Relaxed structures from a DFT study of these cases:
- a 2-atom Ir cluster on monolayer 1T-HfS2
- a single Ir adatom on monolayer 1T-HfS2
- a 3-atom Ir cluster on monolayer 1T-HfS2

They can include metastable forms and reference structures, such as a clean host or a free molecule. Learned potentials proposed many of the starting structures, and made any amorphous part.

A slab (Hf16IrS32, net moment 1 μB), relaxed in r2SCAN+rVV10:
49
Lattice="14.534 0 0 7.267 12.5868 0 0 0 21.4" pbc="T T F"
S 14.537 8.393 1.947
S 3.623 2.092 1.993
S 7.263 2.084 1.97
S 10.914 2.094 1.985
S 14.535 2.101 2.004
S 5.436 5.248 1.97
S 9.086 5.246 1.972
S 12.731 5.264 2.016
S 16.329 5.261 2.01
S 7.27 8.405 1.985
S 10.924 8.394 2.016
S 18.148 8.41 2.005
S 9.087 11.537 2.004
S 12.72 11.51 2.01
S 16.357 11.511 2.005
S 19.989 11.541 2
Hf 0.002 0.001 3.442
Hf 7.271 0.003 3.393
Hf 10.9 0 3.431
Hf 5.444 3.143 3.419
Hf 9.087 3.139 3.411
Hf 12.718 3.151 3.438
Hf 16.349 3.154 3.437
Hf 3.638 6.295 3.393
Hf 7.262 6.3 3.411
Hf 10.879 6.281 3.411
Hf 5.45 9.439 3.431
Hf 9.088 9.438 3.438
Hf 10.906 12.582 3.437
Hf 14.53 6.324 3.461
Hf 12.741 9.422 3.461
Hf 16.334 9.43 3.481
S 7.264 4.194 4.84
S 1.823 1.052 4.874
S 5.459 1.057 4.857
S 9.087 1.065 4.853
S 12.716 1.051 4.873
S 3.645 4.199 4.857
S 10.882 4.175 4.859
S 14.535 4.205 4.882
S 5.466 7.337 4.853
S 9.057 7.337 4.859
S 7.269 10.487 4.873
S 10.909 10.486 4.882
S 18.171 10.491 4.883
S 12.545 7.243 5.014
S 16.48 7.301 4.969
S 14.563 10.622 4.969
Ir 14.484 8.362 5.378

A slab (Hf16IrS32), relaxed in PBEsol:
49
Lattice="14.3895 0 0 7.1948 12.4617 0 0 0 21.1873" pbc="T T F"
S 3.589 2.072 1.945
S 7.194 2.068 1.93
S 10.802 2.072 1.945
S 5.388 5.196 1.93
S 9.001 5.197 1.931
S 7.195 8.319 1.945
S 14.39 8.308 1.907
S 14.389 2.077 1.959
S 12.61 5.207 1.967
S 16.167 5.206 1.965
S 10.814 8.318 1.967
S 17.965 8.32 1.965
S 8.993 11.423 1.959
S 12.592 11.398 1.965
S 16.188 11.398 1.965
S 19.786 11.423 1.959
Hf -0.001 0 3.407
Hf 7.196 0.009 3.367
Hf 5.391 3.113 3.383
Hf 8.998 3.113 3.382
Hf 12.591 3.12 3.401
Hf 16.188 3.119 3.399
Hf 3.606 6.227 3.367
Hf 7.195 6.236 3.382
Hf 10.784 6.226 3.372
Hf 14.39 6.254 3.429
Hf 8.997 9.344 3.401
Hf 12.611 9.335 3.429
Hf 16.169 9.335 3.432
Hf 19.782 9.344 3.4
Hf 10.796 12.46 3.399
Hf 17.983 12.46 3.399
S 1.802 1.041 4.846
S 12.587 1.04 4.847
S 5.394 1.053 4.835
S 8.996 1.053 4.834
S 3.609 4.145 4.835
S 10.78 4.142 4.836
S 7.195 4.154 4.818
S 5.41 7.264 4.834
S 8.977 7.265 4.836
S 7.195 10.381 4.847
S 14.39 4.159 4.855
S 10.797 10.383 4.855
S 17.984 10.383 4.857
S 12.454 7.19 4.954
S 16.322 7.192 4.95
S 14.39 10.54 4.95
Ir 14.389 8.308 5.347

A slab (Hf16IrS32, net moment 1 μB), relaxed in rev-vdW-DF2:
49
Lattice="14.5171 0 0 7.2586 12.5722 0 0 0 21.3752" pbc="T T F"
S 14.518 8.382 1.939
S 3.619 2.09 1.971
S 7.258 2.09 1.95
S 10.899 2.09 1.971
S 14.517 2.095 1.987
S 5.439 5.241 1.95
S 9.079 5.242 1.953
S 12.725 5.253 1.995
S 16.307 5.252 1.992
S 7.259 8.394 1.971
S 10.912 8.394 1.995
S 18.122 8.397 1.992
S 9.073 11.524 1.987
S 12.702 11.496 1.993
S 16.333 11.495 1.992
S 19.962 11.525 1.986
Hf 0 0 3.44
Hf 7.259 0.014 3.382
Hf 5.437 3.139 3.413
Hf 9.08 3.139 3.412
Hf 12.703 3.147 3.433
Hf 16.331 3.147 3.431
Hf 3.641 6.28 3.382
Hf 7.259 6.294 3.412
Hf 10.876 6.279 3.39
Hf 9.077 9.428 3.433
Hf 19.957 9.427 3.43
Hf 10.891 12.57 3.431
Hf 18.142 12.57 3.43
Hf 14.517 6.313 3.468
Hf 12.725 9.416 3.468
Hf 16.309 9.416 3.472
S 7.258 4.191 4.849
S 12.698 1.049 4.883
S 1.819 1.05 4.882
S 5.445 1.062 4.865
S 9.073 1.062 4.864
S 3.642 4.185 4.865
S 10.874 4.181 4.867
S 14.518 4.195 4.893
S 5.456 7.327 4.865
S 9.058 7.327 4.868
S 7.258 10.472 4.883
S 10.892 10.475 4.893
S 18.145 10.476 4.893
S 12.563 7.253 4.993
S 16.472 7.253 4.988
S 14.517 10.639 4.988
Ir 14.518 8.382 5.396

A slab (Hf16Ir2S32), relaxed in r2SCAN+rVV10:
50
Lattice="14.534 0 0 7.267 12.5868 0 0 0 21.4" pbc="T T F"
S 12.644 5.202 1.843
S 16.404 5.225 1.846
S 14.544 8.447 1.846
S 10.847 2.093 1.945
S 9.052 5.2 1.945
S 14.55 2.096 1.951
S 7.251 8.389 1.96
S 10.908 8.406 1.951
S 9.104 11.55 1.993
S 19.974 11.525 1.96
S 3.632 2.097 2.064
S 7.195 2.056 2.079
S 5.399 5.199 2.059
S 18.093 8.348 2.062
S 12.716 11.537 2.064
S 16.286 11.516 2.059
Hf 14.51 6.279 3.157
Hf 12.687 3.13 3.316
Hf 10.872 6.276 3.316
Hf 14.537 0.02 3.399
Hf 16.328 3.223 3.429
Hf 7.256 6.286 3.389
Hf 9.103 9.433 3.399
Hf 12.772 9.382 3.429
Hf 5.474 9.454 3.419
Hf 18.155 12.581 3.389
Hf 5.414 3.135 3.52
Hf 9.06 3.133 3.456
Hf 18.151 6.303 3.5
Hf 16.351 9.42 3.5
Hf 10.88 12.575 3.493
Hf 14.505 12.561 3.52
S 12.704 1.074 4.805
S 10.902 4.197 4.8
S 14.428 4.172 4.835
S 9.099 7.319 4.805
S 12.643 7.262 4.835
S 7.269 10.49 4.837
S 9.097 1.046 4.888
S 1.769 1.07 4.867
S 7.272 4.208 4.888
S 5.53 7.347 4.858
S 10.895 10.437 4.867
S 18.212 10.556 4.859
S 5.421 1.032 4.956
S 3.567 4.172 5.013
S 14.48 10.443 5.014
Ir 16.18 5.721 5.194
Ir 14.861 8.005 5.194
S 17.08 7.764 5.599

A slab (Hf16Ir2S32), relaxed in PBEsol:
50
Lattice="14.3895 0 0 7.1948 12.4617 0 0 0 21.1873" pbc="T T F"
S 12.505 5.143 1.786
S 16.24 5.165 1.804
S 14.391 8.366 1.804
S 10.737 2.073 1.898
S 14.413 2.075 1.917
S 8.962 5.147 1.898
S 7.189 8.307 1.914
S 10.802 8.329 1.917
S 19.782 11.419 1.914
S 7.111 2.029 2.047
S 3.593 2.072 2.038
S 5.351 5.138 2.008
S 17.92 8.27 1.992
S 9.021 11.439 1.965
S 12.585 11.422 2.038
S 16.119 11.411 2.008
Hf 14.352 6.209 3.104
Hf 12.56 3.1 3.284
Hf 7.186 6.222 3.349
Hf 10.764 6.212 3.285
Hf 17.974 12.459 3.349
Hf 14.392 0.022 3.373
Hf 8.966 3.1 3.415
Hf 16.162 3.193 3.414
Hf 17.98 6.242 3.437
Hf 9.015 9.338 3.373
Hf 12.645 9.285 3.414
Hf 16.195 9.335 3.438
Hf 5.426 9.363 3.367
Hf 5.354 3.105 3.504
Hf 10.771 12.45 3.479
Hf 14.359 12.43 3.504
S 12.573 1.062 4.782
S 14.261 4.147 4.806
S 10.789 4.152 4.773
S 9.005 7.242 4.782
S 12.52 7.161 4.806
S 5.467 7.279 4.821
S 7.192 10.383 4.812
S 18.03 10.442 4.821
S 5.369 1.023 4.948
S 9.016 1.037 4.862
S 1.746 1.066 4.859
S 7.205 4.174 4.862
S 10.79 10.326 4.859
S 3.54 4.149 4.988
S 14.356 10.338 4.989
Ir 16.024 5.648 5.156
Ir 14.701 7.938 5.156
S 16.926 7.696 5.531

A slab (Hf16Ir2S32), relaxed in rev-vdW-DF2:
50
Lattice="14.5171 0 0 7.2586 12.5722 0 0 0 21.3752" pbc="T T F"
S 12.63 5.197 1.819
S 16.384 5.217 1.84
S 14.525 8.437 1.84
S 10.834 2.089 1.918
S 14.541 2.093 1.938
S 9.041 5.195 1.918
S 7.244 8.383 1.943
S 10.897 8.403 1.938
S 19.955 11.511 1.943
S 5.391 5.193 2.036
S 18.07 8.338 2.049
S 9.094 11.537 1.982
S 16.266 11.501 2.036
S 3.622 2.092 2.051
S 7.183 2.052 2.053
S 12.696 11.52 2.051
Hf 14.489 6.27 3.156
Hf 12.67 3.126 3.304
Hf 10.857 6.267 3.304
Hf 14.52 0.021 3.4
Hf 9.049 3.129 3.441
Hf 16.308 3.22 3.438
Hf 7.248 6.277 3.377
Hf 5.47 9.444 3.415
Hf 9.093 9.421 3.4
Hf 12.758 9.37 3.438
Hf 18.133 12.567 3.378
Hf 5.408 3.13 3.511
Hf 18.135 6.294 3.498
Hf 16.333 9.415 3.498
Hf 14.488 12.547 3.511
Hf 10.866 12.56 3.495
S 12.685 1.074 4.81
S 10.886 4.19 4.8
S 14.395 4.164 4.848
S 12.618 7.241 4.848
S 9.087 7.305 4.81
S 7.26 10.477 4.849
S 9.088 1.048 4.889
S 1.766 1.069 4.884
S 7.266 4.204 4.889
S 5.529 7.337 4.867
S 10.882 10.424 4.885
S 18.192 10.548 4.867
S 5.419 1.033 4.963
S 3.578 4.161 5.026
S 14.466 10.447 5.026
Ir 16.165 5.707 5.21
Ir 14.839 8.003 5.21
S 17.078 7.765 5.61

A slab (Hf16Ir3S32, net moment 1 μB), relaxed in r2SCAN+rVV10:
51
Lattice="14.534 0 0 7.267 12.5868 0 0 0 21.4" pbc="T T F"
S 16.375 5.259 1.743
S 14.534 2.08 1.789
S 12.702 5.253 1.79
S 3.712 2.056 1.947
S 10.82 2.051 1.936
S 14.537 8.48 1.947
S 7.261 2.085 2.03
S 5.458 5.234 1.975
S 9.078 5.239 1.976
S 7.269 8.392 1.987
S 10.908 8.406 1.977
S 18.163 8.403 1.975
S 9.1 11.537 1.977
S 12.73 11.546 2.038
S 16.337 11.54 2.03
S 19.977 11.535 1.976
Hf 12.703 3.138 3.206
Hf 16.352 3.166 3.224
Hf 14.552 6.285 3.223
Hf 18.105 6.257 3.348
Hf 3.623 0.011 3.431
Hf 14.54 0.034 3.361
Hf 9.072 3.148 3.413
Hf 5.428 3.159 3.431
Hf 7.256 6.298 3.423
Hf 10.933 6.282 3.362
Hf 5.449 9.429 3.422
Hf 9.083 9.44 3.43
Hf 12.721 9.426 3.431
Hf 16.35 9.415 3.43
Hf 18.163 12.576 3.413
Hf 14.527 12.583 3.519
S 5.411 7.319 4.83
S 9.114 7.324 4.835
S 7.266 10.524 4.835
S 1.808 1.072 4.871
S 5.426 1.065 4.897
S 9.115 1.067 4.888
S 12.742 1.075 4.852
S 3.612 4.199 4.873
S 7.272 4.201 4.861
S 10.935 4.204 4.852
S 12.733 7.324 4.871
S 16.343 7.322 4.873
S 10.896 10.486 4.862
S 14.536 10.459 4.897
S 18.175 10.49 4.86
Ir 14.536 2.667 5.171
Ir 13.211 4.962 5.171
Ir 15.884 4.975 5.178
S 14.553 4.206 6.863

A slab (Hf16Ir3S32, net moment 0.4 μB), relaxed in PBEsol:
51
Lattice="14.3895 0 0 7.1948 12.4617 0 0 0 21.1873" pbc="T T F"
S 14.39 2.058 1.741
S 12.575 5.203 1.741
S 16.209 5.204 1.724
S 3.685 2.026 1.895
S 10.7 2.024 1.888
S 5.409 5.185 1.935
S 8.985 5.189 1.938
S 10.793 8.321 1.94
S 17.988 8.323 1.935
S 14.389 8.408 1.895
S 9.005 11.417 1.939
S 19.778 11.417 1.938
S 7.191 2.066 1.98
S 7.196 8.309 1.955
S 12.6 11.428 1.986
S 16.177 11.426 1.98
Hf 1.815 3.114 3.172
Hf 12.567 3.102 3.16
Hf 14.396 6.245 3.172
Hf 14.392 0.041 3.333
Hf 10.829 6.213 3.334
Hf 17.943 6.206 3.323
Hf 3.589 0.006 3.398
Hf 5.385 3.123 3.396
Hf 8.99 3.117 3.389
Hf 7.191 6.234 3.395
Hf 5.397 9.342 3.395
Hf 8.993 9.346 3.4
Hf 12.592 9.336 3.398
Hf 16.189 9.332 3.397
Hf 17.987 12.458 3.389
Hf 14.385 12.459 3.478
S 1.796 1.074 4.838
S 12.597 1.07 4.827
S 3.57 4.148 4.837
S 10.822 4.144 4.828
S 7.196 4.158 4.84
S 5.354 7.245 4.815
S 9.033 7.246 4.818
S 16.17 7.249 4.837
S 12.62 7.25 4.839
S 7.194 10.43 4.818
S 10.789 10.383 4.842
S 17.991 10.384 4.84
S 5.372 1.054 4.869
S 9.02 1.054 4.864
S 14.391 10.356 4.869
Ir 14.385 2.61 5.149
Ir 13.05 4.922 5.148
Ir 15.734 4.93 5.156
S 14.395 4.157 6.817

A slab (Hf16Ir3S32, net moment 0.4 μB), relaxed in rev-vdW-DF2:
51
Lattice="14.5171 0 0 7.2586 12.5722 0 0 0 21.3752" pbc="T T F"
S 14.519 2.082 1.783
S 12.692 5.246 1.783
S 16.35 5.249 1.755
S 10.808 2.05 1.916
S 3.706 2.051 1.923
S 14.518 8.47 1.923
S 7.255 2.083 1.996
S 5.453 5.233 1.958
S 9.068 5.238 1.96
S 7.26 8.383 1.974
S 10.89 8.393 1.961
S 18.146 8.392 1.958
S 9.084 11.521 1.961
S 12.714 11.531 2.005
S 16.319 11.528 1.995
S 19.958 11.52 1.96
Hf 12.683 3.132 3.213
Hf 1.825 3.15 3.227
Hf 14.528 6.292 3.227
Hf 3.622 0.007 3.419
Hf 14.521 0.037 3.363
Hf 9.062 3.143 3.402
Hf 5.429 3.151 3.415
Hf 7.251 6.291 3.422
Hf 10.922 6.271 3.363
Hf 18.093 6.255 3.353
Hf 5.445 9.42 3.422
Hf 9.072 9.428 3.429
Hf 12.705 9.419 3.418
Hf 16.332 9.412 3.414
Hf 18.14 12.562 3.402
Hf 14.511 12.569 3.504
S 5.408 7.313 4.846
S 9.106 7.315 4.849
S 7.258 10.514 4.849
S 1.815 1.062 4.884
S 5.422 1.063 4.896
S 9.101 1.063 4.888
S 12.713 1.063 4.87
S 3.622 4.191 4.883
S 7.262 4.193 4.865
S 10.906 4.192 4.87
S 12.715 7.327 4.884
S 16.328 7.327 4.883
S 10.887 10.476 4.868
S 14.52 10.45 4.895
S 18.15 10.479 4.865
Ir 14.517 2.646 5.196
Ir 13.179 4.963 5.196
Ir 15.869 4.971 5.2
S 14.527 4.195 6.891
